Relaxed structures: Fm-3m KBr(100) on P63/mmc GaSe(0001)

3 cells of KBr(100) on 5 of GaSe(0001), with [001] along [1-100]; the film is strained by −0.6% and −4.3% in the plane and +0.6% along its normal. The learned potential PET-MAD placed the film on the substrate, for up to three pairs of terminations. DFT then relaxed up to 6 Å on each side of the interface, with the rest of the substrate held and the rest of the film rigid, and the same atoms of each slab alone.

The interface (18 Br, 30 Ga, 18 K and 30 Se atoms), relaxed in r2SCAN+rVV10:
96
Lattice="0 6.5082 0 -9.3937 -3.2541 0 0 0 53.76" pbc="T T F"
Se -5.637 -1.081 6.577
Se -7.516 2.173 6.577
Se -3.759 2.173 6.577
Se -0.001 2.173 6.577
Se -1.88 5.427 6.577
Ga -7.517 -2.167 7.74
Ga -5.638 1.087 7.74
Ga -1.881 1.087 7.74
Ga -3.76 4.341 7.74
Ga -0.002 4.341 7.74
Ga -7.514 -2.17 10.181
Ga -9.393 1.084 10.181
Ga -5.635 1.084 10.181
Ga -1.878 1.085 10.181
Ga -3.756 4.339 10.181
Se -5.636 -1.085 11.342
Se -7.515 2.169 11.342
Se -3.758 2.169 11.342
Se 0 2.169 11.342
Se -1.879 5.423 11.342
Se -7.515 -2.169 14.601
Se -5.636 1.085 14.601
Se -1.879 1.085 14.601
Se -3.758 4.339 14.601
Se 0 4.339 14.601
Ga -5.636 -1.085 15.761
Ga -7.515 2.169 15.761
Ga -3.758 2.169 15.761
Ga 0 2.169 15.761
Ga -1.879 5.423 15.761
Ga -5.636 -1.085 18.194
Ga -7.515 2.169 18.194
Ga -3.758 2.169 18.194
Ga 0 2.169 18.194
Ga -1.879 5.423 18.194
Se -7.515 -2.169 19.354
Se -5.636 1.085 19.354
Se -1.879 1.085 19.354
Se -3.758 4.339 19.354
Se 0 4.339 19.354
Se -5.636 -1.085 22.613
Se -7.515 2.169 22.613
Se -3.758 2.169 22.613
Se 0 2.169 22.613
Se -1.879 5.423 22.613
Ga -7.517 -2.171 23.775
Ga -5.636 1.081 23.779
Ga -1.879 1.088 23.768
Ga -3.756 4.336 23.775
Ga 0 4.342 23.767
Ga -7.519 -2.178 26.21
Ga -9.391 1.091 26.196
Ga -5.636 1.078 26.216
Ga -1.881 1.09 26.197
Ga -3.751 4.33 26.21
Se -5.635 -1.105 27.361
Se -7.513 2.16 27.373
Se -3.759 2.16 27.373
Se -0.003 2.184 27.357
Se -1.875 5.437 27.358
Br -8.793 -2.746 30.735
K -8.791 0.516 30.741
Br -5.661 0.584 30.743
K -5.661 3.822 30.748
Br -2.529 3.772 30.74
K -2.53 0.525 30.753
K -8.792 -2.739 34.024
Br -8.792 0.516 34.005
K -5.662 0.547 34.027
Br -2.53 0.525 34.011
Br -5.661 3.801 34.009
K -2.529 3.779 34.027
Br -8.791 -2.728 37.304
K -8.791 0.526 37.304
Br -5.66 0.526 37.304
K -2.528 0.526 37.304
K -5.66 3.78 37.304
Br -2.528 3.78 37.304
K -8.791 -2.728 40.595
Br -8.791 0.526 40.595
K -5.66 0.526 40.595
Br -2.528 0.526 40.595
Br -5.66 3.78 40.595
K -2.528 3.78 40.595
Br -8.782 -2.724 43.878
K -8.782 0.531 43.886
Br -5.651 0.53 43.878
K -2.52 0.531 43.886
K -5.651 3.786 43.886
Br -2.519 3.784 43.878
K -8.788 -2.726 47.153
Br -8.787 0.529 47.18
K -5.657 0.528 47.153
Br -2.525 0.529 47.18
Br -5.656 3.783 47.18
K -2.526 3.782 47.153

The strained slab of Fm-3m KBr(100) alone (18 Br and 18 K atoms), relaxed in r2SCAN+rVV10:
36
Lattice="0 6.5082 0 -9.3937 -3.2541 0 0 0 30.24" pbc="T T F"
Br -8.783 -2.727 6.898
K -8.778 0.525 6.905
Br -5.645 0.54 6.894
K -2.521 0.547 6.935
K -5.647 3.79 6.929
Br -2.514 3.802 6.892
K -8.782 -2.739 10.18
Br -8.782 0.518 10.18
K -5.658 0.533 10.185
Br -2.521 0.53 10.2
Br -5.652 3.788 10.199
K -2.519 3.783 10.177
Br -8.79 -2.731 13.472
K -8.79 0.523 13.472
Br -5.659 0.523 13.472
K -2.527 0.523 13.472
K -5.659 3.777 13.472
Br -2.527 3.777 13.472
K -8.79 -2.731 16.764
Br -8.79 0.523 16.764
K -5.659 0.523 16.764
Br -2.527 0.523 16.764
Br -5.659 3.777 16.764
K -2.527 3.777 16.764
Br -8.781 -2.727 20.046
Br -5.65 0.527 20.046
Br -2.518 3.781 20.046
K -8.781 0.529 20.055
K -2.519 0.528 20.055
K -5.65 3.783 20.055
K -8.787 -2.729 23.322
Br -8.786 0.526 23.348
K -5.656 0.525 23.322
Br -2.524 0.526 23.348
Br -5.655 3.78 23.348
K -2.525 3.779 23.322
